Relaxed structures: P63/m LaBr3(10-10) on Fm-3m CaF2(111)

3 cells of LaBr3(10-10) on 8 of CaF2(111), with [1-210] along [10-1]; the film is strained by −1.9% and −3.7% in the plane and +3.0% along its normal. The learned potential PET-MAD placed the film on the substrate, for up to three pairs of terminations. DFT then relaxed up to 6 Å on each side of the interface, with the rest of the substrate held and the rest of the film rigid, and the same atoms of each slab alone.

The interface (54 Br, 48 Ca, 96 F and 18 La atoms), relaxed in r2SCAN+rVV10:
216
Lattice="7.6747 0 0 0 13.293 0 0 0 53.76" pbc="T T F"
F 0.004 0.002 6.959
F 3.842 0.002 6.959
F 1.923 3.325 6.959
F 5.76 3.325 6.959
F 0.004 6.649 6.959
F 3.842 6.649 6.959
F 1.923 9.972 6.959
F 5.76 9.972 6.959
Ca 1.921 1.106 7.768
Ca 5.758 1.106 7.768
Ca 0.002 4.429 7.768
Ca 3.839 4.429 7.768
Ca 1.921 7.753 7.768
Ca 5.758 7.753 7.768
Ca 0.002 11.076 7.768
Ca 3.839 11.076 7.768
F 0.004 2.216 8.559
F 3.842 2.216 8.559
F 1.923 5.539 8.559
F 5.761 5.539 8.559
F 0.004 8.862 8.559
F 3.842 8.862 8.559
F 1.923 12.185 8.559
F 5.761 12.185 8.559
F 1.919 1.107 10.101
F 5.757 1.107 10.101
F 0 4.431 10.101
F 3.838 4.431 10.101
F 1.919 7.754 10.101
F 5.757 7.754 10.101
F 0 11.077 10.101
F 3.838 11.077 10.101
Ca 3.834 2.215 10.885
Ca 7.671 2.215 10.885
Ca 1.915 5.538 10.885
Ca 5.752 5.538 10.885
Ca 3.834 8.861 10.885
Ca 7.671 8.861 10.885
Ca 1.915 12.185 10.885
Ca 5.752 12.185 10.885
F 1.919 3.322 11.673
F 5.756 3.322 11.673
F 0 6.645 11.673
F 3.838 6.645 11.673
F 1.919 9.968 11.673
F 5.756 9.968 11.673
F 0 13.291 11.673
F 3.838 13.291 11.673
F 0 2.216 13.245
F 3.837 2.216 13.245
F 1.919 5.539 13.245
F 5.756 5.539 13.245
F 0 8.862 13.245
F 3.837 8.862 13.245
F 1.919 12.185 13.245
F 5.756 12.185 13.245
Ca 0 0 14.028
Ca 3.837 0 14.028
Ca 1.919 3.323 14.028
Ca 5.756 3.323 14.028
Ca 0 6.647 14.028
Ca 3.837 6.647 14.028
Ca 1.919 9.97 14.028
Ca 5.756 9.97 14.028
F 1.919 1.108 14.811
F 5.756 1.108 14.811
F 0 4.431 14.811
F 3.837 4.431 14.811
F 1.919 7.754 14.811
F 5.756 7.754 14.811
F 0 11.077 14.811
F 3.837 11.077 14.811
F 0 0 16.378
F 3.837 0 16.378
F 1.919 3.323 16.378
F 5.756 3.323 16.378
F 0 6.647 16.378
F 3.837 6.647 16.378
F 1.919 9.97 16.378
F 5.756 9.97 16.378
Ca 1.919 1.108 17.161
Ca 5.756 1.108 17.161
Ca 0 4.431 17.161
Ca 3.837 4.431 17.161
Ca 1.919 7.754 17.161
Ca 5.756 7.754 17.161
Ca 0 11.077 17.161
Ca 3.837 11.077 17.161
F 0 2.216 17.944
F 3.837 2.216 17.944
F 1.919 5.539 17.944
F 5.756 5.539 17.944
F 0 8.862 17.944
F 3.837 8.862 17.944
F 1.919 12.185 17.944
F 5.756 12.185 17.944
F 1.918 1.116 19.504
F 5.757 1.115 19.506
F 0.003 4.442 19.51
F 3.834 4.443 19.511
F 1.918 7.745 19.512
F 5.756 7.748 19.515
F 0.001 11.068 19.506
F 3.836 11.068 19.508
Ca 3.838 2.228 20.282
Ca 7.673 2.224 20.285
Ca 1.918 5.544 20.303
Ca 5.755 5.544 20.304
Ca 0.001 8.854 20.304
Ca 3.836 8.857 20.304
Ca 1.918 12.176 20.281
Ca 5.758 12.18 20.27
F 3.835 0.006 21.042
F 0.005 0.002 21.052
F 1.916 3.331 21.083
F 5.757 3.344 21.07
F 0.001 6.64 21.112
F 3.835 6.647 21.107
F 1.916 9.947 21.082
F 5.758 9.964 21.076
F 3.867 2.24 22.602
F 7.64 2.23 22.606
F 3.851 8.867 22.646
F 7.659 8.855 22.646
F 1.925 12.141 22.59
F 5.757 12.193 22.574
F 1.927 5.535 22.657
F 5.747 5.549 22.657
Ca 3.851 0.002 23.341
Ca 1.915 3.32 23.402
Ca 5.76 3.318 23.418
Ca 3.834 6.642 23.449
Ca 1.92 9.986 23.433
Ca 5.759 9.977 23.413
Ca 7.658 13.285 23.362
Ca 7.673 6.647 23.453
F 1.913 1.071 23.983
F 5.746 1.091 24.216
F 7.673 4.415 24.223
F 1.923 7.796 24.188
F 3.891 11.13 24.193
F 7.645 11.107 24.178
F 3.85 4.388 24.272
F 5.736 7.759 24.284
Br 2.068 5.98 26.712
Br 2.003 10.435 26.731
Br 2.057 1.619 26.803
Br 5.228 1.583 28.146
Br 5.222 6.016 28.135
Br 5.206 10.447 28.109
La 3.115 3.808 28.513
La 3.089 8.221 28.451
La 3.099 12.662 28.499
Br 0.101 3.811 28.879
Br 0.09 8.226 28.856
Br 0.096 12.662 28.863
Br 2.358 1.575 30.516
Br 2.353 6.034 30.491
Br 2.351 10.437 30.475
La 6.989 10.445 30.844
La 6.991 1.589 30.851
La 6.985 6.021 30.852
Br 4.913 8.238 31.047
Br 4.913 3.804 31.079
Br 4.916 12.652 31.059
Br 0.564 3.806 32.582
Br 0.564 8.237 32.582
Br 0.564 12.668 32.582
Br 5.687 1.573 33.777
Br 5.687 6.004 33.777
Br 5.687 10.435 33.777
Br 1.347 1.586 35.303
Br 1.347 6.017 35.303
Br 1.347 10.448 35.303
La 6.956 3.795 35.505
La 6.956 8.226 35.505
La 6.956 12.657 35.505
Br 3.922 3.796 35.952
Br 3.922 8.227 35.952
Br 3.922 12.658 35.952
Br 6.168 1.582 37.517
Br 6.168 6.013 37.517
Br 6.168 10.444 37.517
La 3.134 1.581 37.965
La 3.134 6.012 37.965
La 3.134 10.443 37.965
Br 1.066 3.794 38.167
Br 1.066 8.225 38.167
Br 1.066 12.656 38.167
Br 4.401 3.806 39.694
Br 4.401 8.237 39.694
Br 4.401 12.668 39.694
Br 1.85 1.573 40.889
Br 1.85 6.004 40.889
Br 1.85 10.435 40.889
Br 5.183 1.574 42.401
Br 5.183 6.005 42.401
Br 5.183 10.436 42.401
La 3.114 3.789 42.606
La 3.114 8.22 42.606
La 3.114 12.651 42.606
Br 0.083 3.791 43.015
Br 0.083 8.222 43.015
Br 0.083 12.653 43.015
Br 2.325 1.576 44.603
Br 2.325 6.007 44.603
Br 2.325 10.438 44.603
La 7.004 1.58 45.019
La 7.004 6.011 45.019
La 7.004 10.442 45.019
Br 4.878 3.793 45.289
Br 4.878 8.224 45.289
Br 4.878 12.655 45.289
Br 0.309 3.794 46.813
Br 0.309 8.225 46.813
Br 0.309 12.656 46.813

The strained slab of P63/m LaBr3(10-10) alone (54 Br and 18 La atoms), relaxed in r2SCAN+rVV10:
72
Lattice="7.6747 0 0 0 13.293 0 0 0 33.6" pbc="T T F"
Br 2.114 1.586 6.723
Br 2.112 6.017 6.723
Br 2.113 10.448 6.722
Br 5.219 1.586 8.236
Br 5.218 6.017 8.236
Br 5.218 10.448 8.236
La 3.088 3.802 8.535
La 3.087 8.233 8.533
La 3.088 12.664 8.534
Br 0.097 3.803 8.914
Br 0.096 8.233 8.913
Br 0.097 12.665 8.914
Br 2.34 1.586 10.537
Br 2.341 6.018 10.536
Br 2.341 10.448 10.536
La 6.979 1.588 10.917
La 6.979 6.019 10.917
La 6.979 10.45 10.917
Br 4.904 3.801 11.131
Br 4.905 8.232 11.13
Br 4.905 12.663 11.131
Br 0.562 3.807 12.65
Br 0.562 8.238 12.65
Br 0.562 12.669 12.65
Br 5.685 1.573 13.845
Br 5.685 6.004 13.845
Br 5.685 10.435 13.845
Br 1.346 1.587 15.371
Br 1.346 6.018 15.371
Br 1.346 10.449 15.371
La 6.954 3.796 15.572
La 6.954 8.227 15.572
La 6.954 12.658 15.572
Br 3.92 3.796 16.02
Br 3.92 8.227 16.02
Br 3.92 12.658 16.02
Br 6.166 1.583 17.585
Br 6.166 6.014 17.585
Br 6.166 10.445 17.585
La 3.132 1.582 18.033
La 3.132 6.013 18.033
La 3.132 10.444 18.033
Br 1.065 3.794 18.235
Br 1.065 8.225 18.235
Br 1.065 12.656 18.235
Br 4.399 3.807 19.762
Br 4.399 8.238 19.762
Br 4.399 12.669 19.762
Br 1.848 1.573 20.957
Br 1.848 6.004 20.957
Br 1.848 10.435 20.957
Br 5.182 1.574 22.469
Br 5.182 6.005 22.469
Br 5.182 10.436 22.469
La 3.113 3.79 22.674
La 3.113 8.221 22.674
La 3.113 12.652 22.674
Br 0.082 3.792 23.082
Br 0.082 8.223 23.082
Br 0.082 12.654 23.082
Br 2.323 1.577 24.671
Br 2.323 6.007 24.671
Br 2.323 10.438 24.671
La 7.002 1.58 25.086
La 7.002 6.012 25.086
La 7.002 10.443 25.086
Br 4.876 3.793 25.357
Br 4.876 8.224 25.357
Br 4.876 12.655 25.357
Br 0.307 3.795 26.881
Br 0.307 8.226 26.881
Br 0.307 12.657 26.881
